Relaxed structures: F-43m GaAs(110) on Cmcm Sr2Ta2O7(010)

1 cell of GaAs(110) on 1 of Sr2Ta2O7(010), with [1-10] along [100]; the film is strained by +0.7% and −1.0% in the plane and +0.0% along its normal. The learned potential PET-MAD placed the film on the substrate, for up to three pairs of terminations. DFT then relaxed up to 6 Å on each side of the interface, with the rest of the substrate held and the rest of the film rigid, and the same atoms of each slab alone.

The interface (12 As, 12 Ga, 28 O, 8 Sr and 8 Ta atoms), relaxed in r2SCAN+rVV10:
68
Lattice="3.9549 0 0 0 5.6893 0 0 0 64" pbc="T T F"
O 1.979 2.858 7.471
O 1.978 5.657 7.483
Sr 0 4.257 7.976
Ta 1.979 1.418 8.59
O 0 1.422 8.953
O 1.977 0.03 10.32
O 1.975 2.824 10.311
Ta 1.982 4.268 11.544
Sr 0.005 1.424 11.556
O 0 4.267 11.752
O 1.977 0 13.034
O 1.977 2.845 13.034
O 0 1.422 14.315
Ta 1.977 1.422 14.531
Sr 0 4.267 14.489
O 1.977 2.893 15.739
O 1.977 5.641 15.739
O 0 4.267 17.098
Ta 1.977 4.267 17.385
O 1.977 2.907 18.656
O 1.977 5.627 18.656
Sr 0 1.422 18.822
Sr 1.977 4.267 20.838
O 0 0.062 21.004
O 0 2.783 21.004
Ta 0 1.422 22.276
O 1.977 1.422 22.562
O 0 0.048 23.921
O 0 2.796 23.921
Ta 0 4.267 25.13
Sr 1.977 1.422 25.171
O 1.977 4.267 25.345
O 0 0 26.626
O 0 2.845 26.626
O 1.978 1.449 27.927
Ta 0 1.44 28.134
Sr 1.978 4.265 28.066
O 0 5.507 29.167
O 0 2.767 29.48
O 1.978 4.265 30.714
Ta 0 4.511 30.991
O 0 0.455 31.744
Sr 1.978 1.853 32.076
O 0 3.377 32.537
As 1.977 5.474 34.352
Ga 0 4.127 34.497
As 0 2.487 36.329
Ga 1.977 1.051 36.401
Ga 0 3.913 38.345
As 1.978 5.342 38.388
Ga 1.977 1.078 40.359
As 0 2.508 40.359
Ga 0 3.922 42.357
As 1.978 5.352 42.357
Ga 1.977 1.078 44.355
As 0 2.508 44.355
Ga 0 3.922 46.353
As 1.978 5.352 46.353
Ga 1.977 1.078 48.352
As 0 2.508 48.352
Ga 0 3.922 50.35
As 1.978 5.352 50.35
Ga 1.98 1.094 52.329
As 0.002 2.534 52.363
As 1.982 5.342 54.324
Ga 0.006 3.908 54.43
Ga 1.975 1.483 55.901
As 3.954 2.685 56.58

The strained slab of F-43m GaAs(110) alone (12 As and 12 Ga atoms), relaxed in r2SCAN+rVV10:
24
Lattice="3.9549 0 0 0 5.6893 0 0 0 35.84" pbc="T T F"
As 1.974 5.544 6.695
Ga 3.95 4.343 7.372
Ga 1.981 1.077 8.844
As 0.002 2.512 8.948
Ga 0 3.948 10.944
As 1.977 5.388 10.909
Ga 1.976 1.089 12.924
As 3.953 2.519 12.924
Ga 3.953 3.934 14.922
As 1.976 5.364 14.922
Ga 1.976 1.089 16.92
As 3.953 2.519 16.92
Ga 3.953 3.934 18.919
As 1.976 5.364 18.919
Ga 1.976 1.089 20.917
As 3.953 2.519 20.917
Ga 3.953 3.934 22.915
As 1.976 5.364 22.915
Ga 1.978 1.106 24.894
As 0.001 2.546 24.928
As 1.98 5.354 26.889
Ga 0.004 3.92 26.995
Ga 1.974 1.495 28.466
As 3.952 2.696 29.145
